Relaxed structures from a DFT study of an adlayer of Cp on Si-terminated HfSi(210) (axes b < c < a)

They can include metastable forms and reference structures, such as a clean host or a free molecule. Learned potentials proposed many of the starting structures, and made any amorphous part.

A slab (C20H20Hf24Si24), relaxed in rev-vdW-DF2 with the first 20 atoms held:
88
Lattice="11.48 0 0 -4.7718 9.3161 0 0 0 22.5" pbc="T T F"
Si 0.788 1.233 6
Si 4.815 4.577 6
Si -1.598 5.891 6
Si 2.429 9.235 6
Hf 9.566 1.217 6.156
Hf 3.223 2.393 6.156
Hf 7.18 5.875 6.156
Hf 0.837 7.051 6.156
Hf 6.514 2.595 6.669
Hf 0.172 3.771 6.669
Hf 4.129 7.253 6.669
Hf -2.214 8.428 6.669
Si 4.923 0.411 6.825
Si 8.95 3.754 6.825
Si 2.537 5.069 6.825
Si 6.564 8.412 6.825
Si 2.329 3.303 8.543
Si 7.395 4.618 8.543
Si -0.057 7.961 8.543
Si 5.009 9.276 8.543
Hf 4.714 4.585 8.747
Hf 2.328 9.243 8.747
Hf 0.727 1.156 8.757
Hf -1.659 5.814 8.757
Hf 4.045 1.372 9.176
Hf 9.213 2.48 9.186
Hf 1.658 6.029 9.178
Hf 6.828 7.138 9.184
Si 6.503 2.48 9.467
Si 0.061 3.839 9.467
Si 4.118 7.138 9.467
Si -2.324 8.498 9.467
Hf 2.263 3.371 11.17
Hf 7.405 4.542 11.17
Hf -0.123 8.03 11.171
Hf 5.019 9.2 11.171
Si -0.138 2.132 11.302
Si 4.996 3.308 11.295
Si -2.523 6.791 11.302
Si 2.61 7.966 11.296
Si 3.911 1.244 11.86
Si 9.028 2.466 11.872
Si 1.53 5.901 11.864
Si 6.646 7.127 11.869
Hf 1.465 0.109 12.267
Hf 6.68 1.132 12.255
Hf -0.922 4.766 12.261
Hf 4.3 5.795 12.253
H 0.174 2.34 13.981
H 5.42 3.47 13.969
H -2.202 7.005 13.98
H 2.899 8.059 13.971
H 2.731 3.78 14.059
H 8.014 4.623 14.084
H 0.242 8.501 14.062
H 5.633 9.266 14.079
C 0.629 1.399 14.233
C 4.892 4.372 14.218
C 3.485 4.543 14.23
C -2.408 4.806 14.249
C -1.752 6.061 14.228
C 2.425 8.991 14.22
C 1.029 9.23 14.234
C -0.021 0.142 14.252
C 7.858 0.883 14.521
C 1.993 1.198 14.531
C 5.491 5.61 14.523
C -0.388 5.854 14.52
H 8.927 1.016 14.623
C 5.602 1.28 14.552
H 2.742 1.972 14.632
C -1.44 3.819 14.561
H 6.553 5.785 14.626
C 3.221 5.898 14.552
H 0.361 6.628 14.614
C -3.821 8.477 14.57
H 4.646 1.757 14.713
C 6.878 1.886 14.716
H 9.837 2.769 14.724
C -0.183 4.467 14.715
H 2.242 6.325 14.718
C 4.466 6.565 14.718
H 7.464 7.427 14.736
C -2.569 9.13 14.728
H 7.074 2.905 15.033
H 0.749 4.006 15.024
H 4.611 7.593 15.033
H -1.638 8.672 15.047

A slab (C20H20Hf24Si24), relaxed in rev-vdW-DF2 with the first 20 atoms held:
88
Lattice="11.48 0 0 -4.7718 9.3161 0 0 0 22.5" pbc="T T F"
Si 0.788 1.233 6
Si 4.815 4.577 6
Si -1.598 5.891 6
Si 2.429 9.235 6
Hf 9.566 1.217 6.156
Hf 3.223 2.393 6.156
Hf 7.18 5.875 6.156
Hf 0.837 7.051 6.156
Hf 6.514 2.595 6.669
Hf 0.172 3.771 6.669
Hf 4.129 7.253 6.669
Hf -2.214 8.428 6.669
Si 4.923 0.411 6.825
Si 8.95 3.754 6.825
Si 2.537 5.069 6.825
Si 6.564 8.412 6.825
Si 2.329 3.303 8.543
Si 7.395 4.618 8.543
Si -0.057 7.961 8.543
Si 5.009 9.276 8.543
Hf 4.715 4.581 8.745
Hf 2.326 9.238 8.749
Hf 0.721 1.161 8.761
Hf -1.664 5.817 8.757
Hf 4.047 1.366 9.173
Hf 9.203 2.487 9.195
Hf 1.659 6.021 9.182
Hf 6.827 7.141 9.169
Si 6.497 2.477 9.472
Si 0.054 3.84 9.469
Si 4.12 7.137 9.466
Si -2.328 8.501 9.474
Hf 2.249 3.334 11.168
Hf 7.365 4.557 11.169
Hf -0.13 7.997 11.172
Hf 4.979 9.222 11.171
Si -0.175 2.148 11.308
Si 4.973 3.272 11.288
Si -2.553 6.802 11.306
Si 2.607 7.938 11.292
Si 6.621 7.172 11.843
Si 3.874 1.199 11.856
Si 8.986 2.502 11.891
Si 1.573 5.859 11.875
Hf 1.388 0.133 12.318
Hf 6.657 1.087 12.25
Hf -0.924 4.803 12.261
Hf 4.337 5.766 12.266
H 6.229 3.9 13.933
H -0.576 1.946 13.985
H 3.605 3.325 14.027
H -1.684 7.312 14.001
H 2.521 7.817 13.962
H 8.065 5.226 14.14
H 0.012 8.646 14.136
C 0.182 1.22 14.24
C 4.044 4.295 14.219
C 5.437 4.598 14.173
C -1.436 6.283 14.217
C 2.223 8.828 14.198
C -2.338 5.181 14.259
H 5.73 8.632 14.333
C 0.888 9.274 14.265
C 7.848 0.613 14.449
C 1.562 1.483 14.426
H 2.027 2.46 14.4
C 6.677 9.153 14.415
H 8.931 0.597 14.495
C -0.144 5.806 14.502
C 5.593 5.956 14.524
C 5.672 1.345 14.567
C -1.578 4.023 14.567
C 3.356 5.475 14.593
H 0.731 6.438 14.579
H 6.53 6.486 14.612
C 2.206 0.253 14.723
C 7.03 1.751 14.675
C -0.214 4.407 14.697
C -3.559 8.556 14.722
H 4.808 1.967 14.761
H 9.496 3.036 14.755
H 2.298 5.545 14.798
C 4.319 6.503 14.775
H 3.241 0.13 15.017
H 7.382 2.73 14.98
H 0.606 3.76 14.984
H -3.397 7.521 14.994
H 4.124 7.506 15.137
